Relaxed structures from a DFT study of CH4 adsorbed on bare bixbyite Y2O3(111)

They can include metastable forms and reference structures, such as a clean host or a free molecule. Learned potentials proposed many of the starting structures, and made any amorphous part.

A slab (CH4O72Y48), relaxed in r2SCAN+rVV10 with the first 40 atoms held:
125
Lattice="14.9658 0 0 -7.4829 12.9608 0 0 0 25" pbc="T T F"
O -0.028 6.558 5
O -1.793 9.699 5
O 1.81 9.658 5.001
O 3.585 6.307 5.317
O -3.818 6.697 5.316
O 0.222 12.912 5.317
O 9.199 3.11 5.449
O 7.665 6.412 5.45
O 10.955 0.029 5.457
O 5.573 3.434 5.451
O 2.027 3.454 5.459
O 9.457 9.473 5.458
Y 7.277 2.026 5.811
Y 9.565 5.29 5.811
Y 5.596 5.64 5.811
Y -0.003 8.639 5.75
Y -1.866 5.791 5.893
Y 3.393 8.45 5.894
Y -1.538 11.675 5.894
Y 11.103 2.109 6.04
Y 3.754 2.286 6.041
Y 1.62 5.535 6.039
Y 7.582 8.562 6.041
Y -3.504 8.785 6.039
Y 1.873 11.597 6.039
Y 0.318 2.337 6.259
Y -5.621 11.512 6.259
Y 5.294 12.068 6.259
O 1.976 0.774 6.368
O 13.301 1.325 6.368
O 7.161 10.857 6.368
O 5.379 0.816 6.641
O 11.563 4.25 6.64
O 5.496 7.889 6.642
O -0.355 4.382 6.806
O 3.86 10.463 6.805
O -3.515 11.072 6.805
O -1.696 7.598 7.076
O 1.743 7.694 7.076
O -0.058 10.624 7.076
O 7.555 2.28 7.977
O 5.682 5.275 7.978
O 9.208 5.403 7.979
O 10.995 1.898 8.213
O 3.625 2.483 8.213
O 7.818 8.574 8.215
O 0.289 2.111 8.439
O 2.006 5.129 8.356
O -4.049 8.654 8.36
O -5.803 11.65 8.44
O 2.033 12.134 8.358
O 5.504 12.157 8.439
Y 2.134 0.877 8.839
Y 5.577 1.338 8.808
Y 13.134 1.412 8.832
Y 11.011 4.161 8.808
Y 5.849 7.456 8.811
Y 7.17 10.669 8.835
Y -0.003 4.319 9.016
Y 7.481 4.319 9.015
Y -3.745 10.8 9.019
Y 3.739 10.799 9.017
Y 9.109 1.18 9.224
Y 3.949 4.477 9.22
Y 1.825 7.226 9.202
Y 9.382 7.299 9.228
Y -2.141 7.761 9.202
Y 0.306 10.929 9.201
O -0.297 6.525 9.599
O 1.973 9.443 9.595
O -1.687 9.948 9.598
O -2.014 3.509 9.675
O 5.444 9.464 9.679
O -3.441 12.945 9.68
O 7.141 0.062 9.82
O 11.334 6.152 9.824
O 3.963 6.739 9.825
O 5.757 3.235 10.052
O 9.281 3.364 10.056
O 7.406 6.354 10.059
O 13.217 0.944 10.959
O 1.691 1.042 10.966
O 7.534 10.975 10.961
O 0.345 4.253 11.225
O -3.976 10.528 11.232
O 3.619 11.133 11.231
O 9.463 0.747 11.393
O 3.401 4.379 11.378
O 9.581 7.82 11.398
O 1.655 7.318 11.661
O -1.981 7.861 11.672
O 0.314 10.74 11.669
Y -0.321 6.296 11.78
Y 2.183 9.53 11.774
Y -1.869 10.086 11.777
Y 7.378 0.074 11.993
Y -1.63 3.102 11.989
Y 11.206 6.35 11.996
Y 3.846 6.518 12
Y 5.602 9.998 11.997
Y -3.987 12.818 11.999
Y 11.566 0.187 12.139
Y 1.861 2.86 12.146
Y 9.014 9.923 12.142
Y 9.363 2.997 12.222
Y 5.396 3.346 12.217
Y 7.679 6.609 12.225
Y -0.002 0.002 12.286
O 7.294 2.224 12.585
O -2.031 5.181 12.585
O 9.385 5.203 12.587
O 5.755 5.523 12.591
O 4.002 8.602 12.579
O -1.981 12.126 12.578
O 3.81 1.946 12.729
O 11.374 2.33 12.717
O 7.254 8.684 12.72
O 0.016 2.085 13.04
O -5.697 11.899 13.038
O 5.666 11.94 13.035
H 1.688 5.922 14.066
H 0.891 4.327 14.306
H 2.688 4.462 14.347
C 1.741 4.958 14.58
H 1.708 5.127 15.654

A slab (CH4O72Y48), relaxed in r2SCAN+rVV10 with the first 40 atoms held:
125
Lattice="14.9658 0 0 -7.4829 12.9608 0 0 0 25" pbc="T T F"
O -0.028 6.558 5
O -1.793 9.699 5
O 1.81 9.658 5.001
O 3.585 6.307 5.317
O -3.818 6.697 5.316
O 0.222 12.912 5.317
O 9.199 3.11 5.449
O 7.665 6.412 5.45
O 10.955 0.029 5.457
O 5.573 3.434 5.451
O 2.027 3.454 5.459
O 9.457 9.473 5.458
Y 7.277 2.026 5.811
Y 9.565 5.29 5.811
Y 5.596 5.64 5.811
Y -0.003 8.639 5.75
Y -1.866 5.791 5.893
Y 3.393 8.45 5.894
Y -1.538 11.675 5.894
Y 11.103 2.109 6.04
Y 3.754 2.286 6.041
Y 1.62 5.535 6.039
Y 7.582 8.562 6.041
Y -3.504 8.785 6.039
Y 1.873 11.597 6.039
Y 0.318 2.337 6.259
Y -5.621 11.512 6.259
Y 5.294 12.068 6.259
O 1.976 0.774 6.368
O 13.301 1.325 6.368
O 7.161 10.857 6.368
O 5.379 0.816 6.641
O 11.563 4.25 6.64
O 5.496 7.889 6.642
O -0.355 4.382 6.806
O 3.86 10.463 6.805
O -3.515 11.072 6.805
O -1.696 7.598 7.076
O 1.743 7.694 7.076
O -0.058 10.624 7.076
O 7.55 2.283 7.977
O 5.677 5.274 7.979
O 9.207 5.403 7.977
O 10.996 1.899 8.213
O 3.625 2.485 8.215
O 7.819 8.573 8.213
O 0.289 2.111 8.44
O 2.006 5.128 8.36
O -4.049 8.654 8.358
O -5.803 11.649 8.438
O 2.032 12.133 8.356
O 5.504 12.156 8.439
Y 2.135 0.876 8.835
Y 5.578 1.338 8.811
Y 13.133 1.411 8.839
Y 11.012 4.161 8.808
Y 5.85 7.456 8.809
Y 7.17 10.669 8.832
Y -0.004 4.318 9.019
Y 7.479 4.319 9.015
Y -3.745 10.799 9.017
Y 3.738 10.799 9.016
Y 9.108 1.181 9.219
Y 3.947 4.477 9.227
Y 1.826 7.227 9.203
Y 9.383 7.299 9.225
Y -2.141 7.762 9.2
Y 0.306 10.929 9.202
O -0.296 6.527 9.598
O 1.974 9.441 9.599
O -1.688 9.948 9.594
O -2.014 3.509 9.68
O 5.445 9.462 9.675
O -3.441 12.944 9.678
O 7.141 0.063 9.824
O 11.335 6.153 9.82
O 3.964 6.74 9.824
O 5.754 3.236 10.058
O 9.28 3.368 10.052
O 7.406 6.356 10.056
O 13.212 0.944 10.965
O 1.688 1.037 10.961
O 7.534 10.975 10.959
O 0.347 4.254 11.232
O -3.975 10.528 11.23
O 3.621 11.133 11.225
O 9.467 0.755 11.377
O 3.396 4.388 11.397
O 9.582 7.822 11.394
O 1.659 7.315 11.672
O -1.982 7.863 11.669
O 0.311 10.735 11.66
Y -0.324 6.3 11.778
Y 2.185 9.536 11.781
Y -1.868 10.086 11.774
Y 7.391 0.072 11.999
Y -1.631 3.099 11.999
Y 11.206 6.353 11.993
Y 3.856 6.53 11.996
Y 5.605 9.998 11.989
Y -3.983 12.813 11.997
Y 11.553 0.181 12.147
Y 1.858 2.845 12.142
Y 9.015 9.924 12.14
Y 9.364 2.999 12.217
Y 5.396 3.346 12.225
Y 7.683 6.61 12.223
Y 7.475 12.958 12.286
O 7.299 2.223 12.591
O -2.034 5.182 12.578
O 9.387 5.205 12.585
O 5.761 5.526 12.587
O 4.005 8.612 12.585
O -1.974 12.126 12.579
O 3.812 1.94 12.72
O 11.369 2.326 12.729
O 7.255 8.685 12.717
O 0.02 2.078 13.038
O -5.697 11.898 13.035
O 5.663 11.932 13.04
H 1.491 11.464 14.045
H 3.273 11.547 14.287
H 9.755 0.085 14.352
C 2.305 11.973 14.567
H 2.173 11.844 15.639

A slab (CH4O72Y48), relaxed in r2SCAN+rVV10 with the first 40 atoms held:
125
Lattice="14.9658 0 0 -7.4829 12.9608 0 0 0 25" pbc="T T F"
O -0.028 6.558 5
O -1.793 9.699 5
O 1.81 9.658 5.001
O 3.585 6.307 5.317
O -3.818 6.697 5.316
O 0.222 12.912 5.317
O 9.199 3.11 5.449
O 7.665 6.412 5.45
O 10.955 0.029 5.457
O 5.573 3.434 5.451
O 2.027 3.454 5.459
O 9.457 9.473 5.458
Y 7.277 2.026 5.811
Y 9.565 5.29 5.811
Y 5.596 5.64 5.811
Y -0.003 8.639 5.75
Y -1.866 5.791 5.893
Y 3.393 8.45 5.894
Y -1.538 11.675 5.894
Y 11.103 2.109 6.04
Y 3.754 2.286 6.041
Y 1.62 5.535 6.039
Y 7.582 8.562 6.041
Y -3.504 8.785 6.039
Y 1.873 11.597 6.039
Y 0.318 2.337 6.259
Y -5.621 11.512 6.259
Y 5.294 12.068 6.259
O 1.976 0.774 6.368
O 13.301 1.325 6.368
O 7.161 10.857 6.368
O 5.379 0.816 6.641
O 11.563 4.25 6.64
O 5.496 7.889 6.642
O -0.355 4.382 6.806
O 3.86 10.463 6.805
O -3.515 11.072 6.805
O -1.696 7.598 7.076
O 1.743 7.694 7.076
O -0.058 10.624 7.076
O 7.555 2.281 7.977
O 5.682 5.275 7.978
O 9.208 5.403 7.979
O 10.995 1.898 8.213
O 3.625 2.483 8.213
O 7.819 8.574 8.215
O 0.289 2.111 8.439
O 2.006 5.129 8.356
O -4.048 8.654 8.36
O -5.803 11.65 8.44
O 2.033 12.134 8.358
O 5.504 12.157 8.439
Y 2.134 0.877 8.839
Y 5.577 1.338 8.808
Y 13.134 1.412 8.832
Y 11.011 4.161 8.808
Y 5.849 7.456 8.811
Y 7.17 10.669 8.835
Y -0.003 4.32 9.016
Y 7.481 4.319 9.015
Y -3.745 10.8 9.019
Y 3.739 10.799 9.017
Y 9.109 1.181 9.225
Y 3.949 4.477 9.219
Y 1.825 7.226 9.202
Y 9.383 7.299 9.228
Y -2.141 7.761 9.202
Y 0.306 10.929 9.201
O -0.297 6.526 9.599
O 1.973 9.443 9.595
O -1.686 9.948 9.598
O -2.014 3.509 9.675
O 5.444 9.464 9.678
O -3.441 12.945 9.68
O 7.141 0.063 9.82
O 11.335 6.152 9.824
O 3.963 6.739 9.824
O 5.756 3.235 10.052
O 9.281 3.364 10.056
O 7.406 6.354 10.058
O 13.217 0.944 10.958
O 1.691 1.042 10.966
O 7.534 10.975 10.961
O 0.345 4.253 11.226
O -3.976 10.528 11.232
O 3.619 11.133 11.23
O 9.463 0.747 11.393
O 3.401 4.379 11.378
O 9.581 7.82 11.397
O 1.655 7.318 11.66
O -1.981 7.862 11.672
O 0.315 10.74 11.669
Y -0.321 6.296 11.781
Y 2.183 9.53 11.774
Y -1.869 10.086 11.777
Y 7.378 0.074 11.993
Y -1.63 3.102 11.989
Y 11.206 6.351 11.996
Y 3.846 6.519 12
Y 5.602 9.999 11.997
Y -3.987 12.818 11.999
Y 11.566 0.187 12.139
Y 1.861 2.86 12.147
Y 9.014 9.924 12.142
Y 9.363 2.997 12.222
Y 5.395 3.346 12.217
Y 7.68 6.609 12.225
Y -0.002 0.003 12.286
O 7.294 2.224 12.585
O -2.031 5.181 12.585
O 9.385 5.203 12.587
O 5.755 5.523 12.591
O 4.003 8.602 12.579
O -1.981 12.126 12.578
O 3.81 1.946 12.729
O 11.374 2.33 12.717
O 7.254 8.685 12.72
O 0.015 2.086 13.04
O -5.697 11.899 13.038
O 5.666 11.94 13.035
H 1.703 5.919 14.047
H 0.885 4.335 14.292
H 2.683 4.451 14.354
C 1.739 4.96 14.57
H 1.694 5.14 15.642

A slab (CH4O72Y48), relaxed in r2SCAN+rVV10 with the first 40 atoms held:
125
Lattice="14.9658 0 0 -7.4829 12.9608 0 0 0 25" pbc="T T F"
O -0.028 6.558 5
O -1.793 9.699 5
O 1.81 9.658 5.001
O 3.585 6.307 5.317
O -3.818 6.697 5.316
O 0.222 12.912 5.317
O 9.199 3.11 5.449
O 7.665 6.412 5.45
O 10.955 0.029 5.457
O 5.573 3.434 5.451
O 2.027 3.454 5.459
O 9.457 9.473 5.458
Y 7.277 2.026 5.811
Y 9.565 5.29 5.811
Y 5.596 5.64 5.811
Y -0.003 8.639 5.75
Y -1.866 5.791 5.893
Y 3.393 8.45 5.894
Y -1.538 11.675 5.894
Y 11.103 2.109 6.04
Y 3.754 2.286 6.041
Y 1.62 5.535 6.039
Y 7.582 8.562 6.041
Y -3.504 8.785 6.039
Y 1.873 11.597 6.039
Y 0.318 2.337 6.259
Y -5.621 11.512 6.259
Y 5.294 12.068 6.259
O 1.976 0.774 6.368
O 13.301 1.325 6.368
O 7.161 10.857 6.368
O 5.379 0.816 6.641
O 11.563 4.25 6.64
O 5.496 7.889 6.642
O -0.355 4.382 6.806
O 3.86 10.463 6.805
O -3.515 11.072 6.805
O -1.696 7.598 7.076
O 1.743 7.694 7.076
O -0.058 10.624 7.076
O 7.553 2.282 7.979
O 5.68 5.273 7.979
O 9.207 5.402 7.979
O 10.994 1.898 8.213
O 3.625 2.484 8.214
O 7.82 8.574 8.214
O 0.289 2.11 8.438
O 2.006 5.129 8.358
O -4.047 8.654 8.36
O -5.803 11.65 8.44
O 2.033 12.135 8.358
O 5.504 12.156 8.438
Y 2.134 0.877 8.838
Y 5.576 1.339 8.809
Y 13.133 1.412 8.831
Y 11.01 4.16 8.808
Y 5.852 7.456 8.809
Y 7.17 10.669 8.834
Y -0.005 4.32 9.016
Y 7.479 4.319 9.017
Y -3.744 10.799 9.018
Y 3.739 10.799 9.017
Y 9.108 1.181 9.225
Y 3.947 4.477 9.225
Y 1.826 7.226 9.203
Y 9.385 7.298 9.227
Y -2.138 7.76 9.203
Y 0.306 10.929 9.201
O -0.295 6.525 9.602
O 1.973 9.444 9.594
O -1.686 9.947 9.599
O -2.016 3.508 9.675
O 5.445 9.463 9.678
O -3.441 12.945 9.679
O 7.14 0.063 9.821
O 11.337 6.151 9.824
O 3.967 6.74 9.821
O 5.752 3.236 10.057
O 9.28 3.364 10.056
O 7.408 6.356 10.058
O 13.215 0.942 10.957
O 1.69 1.042 10.964
O 7.535 10.974 10.96
O 0.342 4.247 11.221
O -3.975 10.527 11.231
O 3.618 11.134 11.229
O 9.461 0.747 11.394
O 3.394 4.389 11.392
O 9.585 7.82 11.398
O 1.664 7.316 11.653
O -1.975 7.859 11.676
O 0.315 10.741 11.67
Y -0.313 6.292 11.787
Y 2.182 9.53 11.774
Y -1.868 10.085 11.778
Y 7.376 0.075 11.993
Y -1.63 3.099 11.987
Y 11.211 6.349 11.996
Y 3.861 6.531 11.993
Y 5.603 10.001 11.995
Y -3.987 12.817 11.998
Y 11.565 0.186 12.139
Y 1.855 2.857 12.15
Y 9.015 9.923 12.141
Y 9.362 2.997 12.223
Y 5.391 3.349 12.224
Y 7.686 6.609 12.224
Y 14.963 0 12.283
O 7.291 2.225 12.586
O -2.027 5.179 12.591
O 9.39 5.203 12.588
O 5.762 5.527 12.587
O 4.004 8.61 12.582
O -1.982 12.125 12.578
O 3.806 1.945 12.727
O 11.373 2.33 12.716
O 7.255 8.684 12.717
O 0.013 2.078 13.037
O -5.697 11.898 13.037
O 5.666 11.94 13.035
H 1.676 5.249 13.606
H 0.1 5.072 14.443
C 1.184 5.012 14.557
H 1.425 3.994 14.864
H 1.531 5.717 15.311
